Relaxed surfaces of MoWSi4 (P4/mmm)

Miller indices refer to the conventional cell with roughly a = 3.2 Å, c = 7.8 Å. A slab's termination, or an adsorbate's site, needn't be the most stable one. Unless it was free, the lattice is the bulk crystal's, which may come from another functional.

A (110) slab (5 Mo, 20 Si and 5 W atoms), relaxed in r2SCAN:
30
Lattice="4.5345 0 0 0 7.8123 0 0 0 23.8091" pbc="T T F"
Si 0 2.649 7.339
Si 0 5.163 7.339
Si 2.267 1.264 7.386
Si 2.267 6.549 7.386
Mo 0 0 7.465
W 2.267 3.906 7.479
Si 0 1.284 9.615
Si 2.267 2.613 9.625
Si 2.267 5.199 9.625
Si 0 6.528 9.615
Mo 2.267 0 9.665
W 0 3.906 9.657
Mo 0 0 11.905
Si 2.267 1.295 11.905
Si 0 2.6 11.905
W 2.267 3.906 11.905
Si 0 5.212 11.905
Si 2.267 6.517 11.905
Mo 2.267 0 14.144
Si 0 1.284 14.194
Si 2.267 2.613 14.185
W 0 3.906 14.152
Si 2.267 5.199 14.185
Si 0 6.528 14.194
Mo 0 0 16.344
W 2.267 3.906 16.33
Si 2.267 1.264 16.423
Si 2.267 6.549 16.423
Si 0 2.649 16.47
Si 0 5.163 16.47

A (101) slab (5 Mo, 20 Si and 5 W atoms), relaxed in r2SCAN:
30
Lattice="3.2064 0 0 0 8.4447 0 0 0 28.5948" pbc="T T F"
Si 1.603 0.501 7.511
Si 0 4.707 7.513
W 1.603 2.946 8.445
Mo 0 7.178 8.432
Si 0 1.173 9.325
Si 1.603 5.41 9.32
Si 0 3.593 10.328
Si 1.603 7.8 10.311
W 1.603 1.777 11.349
Mo 0 6 11.353
Si 1.603 4.202 12.321
Si 0 8.411 12.317
Si 0 2.376 13.305
Si 1.603 6.59 13.299
W 1.603 0.57 14.297
Mo 0 4.792 14.297
Si 1.603 2.995 15.296
Si 0 7.208 15.29
Si 0 1.174 16.278
Si 1.603 5.382 16.274
Mo 0 3.585 17.242
W 1.603 7.808 17.246
Si 1.603 1.785 18.283
Si 0 5.992 18.267
Si 1.603 4.175 19.275
Si 0 8.411 19.27
Mo 0 2.407 20.163
W 1.603 6.638 20.15
Si 1.603 0.639 21.084
Si 0 4.878 21.082

A (001) slab (2 Mo, 8 Si and 2 W atoms), relaxed in r2SCAN with the first 4 atoms held:
12
Lattice="3.2064 0 0 0 3.2064 0 0 0 29.0372" pbc="T T F"
W 1.603 1.603 12.562
Si 0 0 13.855
Si 1.603 1.603 15.182
Mo 0 0 16.468
Si 1.603 1.603 7.467
Mo 0 0 8.686
Si 1.603 1.603 9.956
Si 0 0 11.252
Si 1.603 1.603 17.771
Si 0 0 19.067
W 1.603 1.603 20.342
Si 0 0 21.586

A (102) slab (5 Mo, 20 Si and 5 W atoms), relaxed in r2SCAN with the first 12 atoms held:
30
Lattice="3.2064 0 0 0 10.1072 0 0 0 26.7349" pbc="T T F"
Si 1.603 6.015 11.083
Mo 0 4.004 11.507
Si 1.603 1.993 11.93
Si 0 10.057 12.327
W 1.603 8.041 12.746
Si 0 6.024 13.165
Si 1.603 3.981 13.562
Mo 0 1.97 13.985
Si 1.603 10.066 14.408
Si 0 8.023 14.805
W 1.603 6.006 15.224
Si 0 3.99 15.643
Si 0 3.925 7.465
W 1.603 2.011 7.892
Si 0 0.012 8.178
Si 1.603 7.957 8.692
Mo 0 6.014 9.07
Si 1.603 4.037 9.398
Si 0 2.004 9.844
W 1.603 10.043 10.246
Si 0 8.039 10.677
Si 1.603 1.96 16.05
Mo 0 10.077 16.481
Si 1.603 8.01 16.909
Si 0 5.981 17.334
W 1.603 3.998 17.654
Si 0 2.052 18.04
Si 1.603 9.979 18.549
Mo 0 7.987 18.853
Si 1.603 6.068 19.261
